Relaxed structures: I41/amd Sn(110) on I-42d CuGaS2(110)

6 cells of Sn(110) on 2 of CuGaS2(110), with [1-13] along [1-11]; the film is strained by +2.6% and −3.0% in the plane and +0.5% along its normal. The learned potential PET-MAD placed the film on the substrate, for up to three pairs of terminations. DFT then relaxed up to 6 Å on each side of the interface, with the rest of the substrate held and the rest of the film rigid, and the same atoms of each slab alone.

The interface (Cu24Ga24S48Sn36), relaxed in r2SCAN+rVV10:
132
Lattice="6.4373 0 0 2.3081 12.1945 0 0 0 48" pbc="T T F"
S 3.248 2.337 7.196
S 7.621 8.434 7.196
S 5.389 5.406 7.52
S 3.324 11.504 7.52
Ga 2.928 0.373 8.041
Cu 5.068 3.237 8.049
Ga 7.301 6.471 8.041
Cu 3.003 9.334 8.049
Cu 2.353 2.87 9.217
Cu 6.726 8.968 9.217
S 6.526 2.283 9.428
S 2.195 5.25 9.395
Ga 4.312 6.092 9.393
S 4.461 8.38 9.428
S 6.568 11.347 9.395
Ga 8.684 12.189 9.393
S 3.263 2.287 11.262
Ga 5.424 3.061 11.272
S 5.42 5.346 11.279
Cu 7.58 6.093 11.257
S 7.636 8.384 11.262
Ga 3.359 9.158 11.272
S 3.355 11.443 11.279
Cu 5.516 12.19 11.257
Cu 0 0 13.148
S 6.467 2.285 13.15
Ga 2.186 3.049 13.148
S 2.218 5.337 13.146
Cu 4.373 6.097 13.148
S 4.402 8.382 13.15
Ga 6.559 9.146 13.148
S 6.59 11.434 13.146
Ga 3.219 0 15.024
S 3.25 2.288 15.025
Cu 5.405 3.049 15.024
S 5.434 5.334 15.022
Ga 1.154 6.097 15.024
S 7.623 8.385 15.025
Cu 3.34 9.146 15.024
S 3.37 11.431 15.022
Ga 0 0 16.899
S 6.469 2.288 16.898
Cu 2.186 3.049 16.899
S 2.216 5.334 16.901
Ga 4.373 6.097 16.899
S 4.404 8.385 16.898
Cu 6.559 9.146 16.899
S 6.588 11.431 16.901
Cu 3.219 0 18.775
S 3.248 2.285 18.773
Ga 5.405 3.049 18.775
S 5.436 5.337 18.777
Cu 1.154 6.097 18.775
S 7.621 8.382 18.773
Ga 3.34 9.146 18.775
S 3.372 11.434 18.777
S 2.218 5.337 20.649
S 6.59 11.434 20.649
Cu 0 0 20.651
S 6.467 2.285 20.653
Ga 2.186 3.049 20.651
Cu 4.373 6.097 20.651
S 4.402 8.382 20.653
Ga 6.559 9.146 20.651
Ga 3.219 0 22.527
S 3.25 2.288 22.529
Cu 5.405 3.049 22.527
S 5.434 5.334 22.525
Ga 1.154 6.097 22.527
S 7.623 8.385 22.529
Cu 3.34 9.146 22.527
S 3.37 11.431 22.525
Ga 6.426 0.013 24.383
S 6.474 2.299 24.393
Cu 2.172 3.095 24.37
S 2.21 5.365 24.444
Ga 4.384 6.095 24.417
S 4.384 8.378 24.394
Cu 6.554 9.096 24.424
S 6.603 11.386 24.364
S 3.259 2.27 26.184
Ga 3.272 9.135 26.25
S 3.377 11.428 26.23
Cu 5.536 12.19 26.186
Ga 5.391 3.037 26.266
S 5.459 5.334 26.315
S 7.561 8.353 26.331
Cu 1.22 6.046 26.439
Cu 4.164 6.217 27.98
Cu 8.638 12.132 28.026
S 6.512 2.21 28.108
S 4.283 8.48 28.149
S 6.487 11.531 28.11
Ga 6.496 9.233 28.203
Ga 2.403 2.746 28.277
S 2.247 5.086 28.263
Sn 3.219 0.819 30.108
Sn 3.144 11.08 30.265
Sn 5.565 3.028 30.503
Sn 5.09 6.214 30.473
Sn 1.472 5.025 30.739
Sn 7.036 8.563 30.682
Sn 2.683 7.322 32.219
Sn 7.246 11.363 32.232
Sn 4.679 9.538 32.31
Sn 0.803 1.219 32.373
Sn 3.152 3.22 32.599
Sn 5.628 5.482 33.243
Sn 4.9 1.626 34.449
Sn 4.73 11.909 34.53
Sn 0.961 3.694 34.624
Sn 6.339 8.041 34.554
Sn 2.239 9.947 34.578
Sn 3.165 5.742 34.713
Sn 1.731 1.763 36.711
Sn 4.262 3.795 36.711
Sn 6.792 5.828 36.711
Sn 2.885 7.86 36.711
Sn 5.416 9.893 36.711
Sn 7.946 11.925 36.711
Sn 3.675 0.733 38.807
Sn 6.206 2.765 38.807
Sn 2.299 4.798 38.807
Sn 4.829 6.83 38.807
Sn 7.36 8.863 38.807
Sn 3.453 10.895 38.807
Sn 0.481 0.741 40.852
Sn 3.011 2.774 40.852
Sn 5.542 4.806 40.852
Sn 1.635 6.839 40.852
Sn 4.165 8.871 40.852
Sn 6.696 10.903 40.852

The strained slab of I41/amd Sn(110) alone (Sn36), relaxed in r2SCAN+rVV10:
36
Lattice="6.4373 0 0 2.3081 12.1945 0 0 0 24" pbc="T T F"
Sn 3.016 0.829 6.801
Sn 5.548 2.862 6.8
Sn 1.64 4.894 6.801
Sn 4.172 6.927 6.8
Sn 6.701 8.959 6.802
Sn 2.795 10.992 6.799
Sn 0.555 1.151 8.77
Sn 3.088 3.184 8.768
Sn 5.616 5.216 8.769
Sn 1.711 7.248 8.769
Sn 4.239 9.282 8.769
Sn 6.771 11.313 8.769
Sn 4.712 1.773 10.917
Sn 0.806 3.806 10.916
Sn 3.335 5.838 10.917
Sn 5.865 7.871 10.916
Sn 1.957 9.903 10.917
Sn 4.49 11.936 10.916
Sn 1.895 1.919 13.01
Sn 4.425 3.951 13.01
Sn 6.956 5.984 13.01
Sn 3.049 8.016 13.01
Sn 5.579 10.048 13.01
Sn 8.11 12.081 13.01
Sn 3.839 0.889 15.106
Sn 6.369 2.921 15.106
Sn 2.462 4.954 15.106
Sn 4.993 6.986 15.106
Sn 7.523 9.019 15.106
Sn 3.616 11.051 15.106
Sn 0.644 0.897 17.151
Sn 3.175 2.93 17.151
Sn 5.705 4.962 17.151
Sn 1.798 6.994 17.151
Sn 4.329 9.027 17.151
Sn 6.859 11.059 17.151
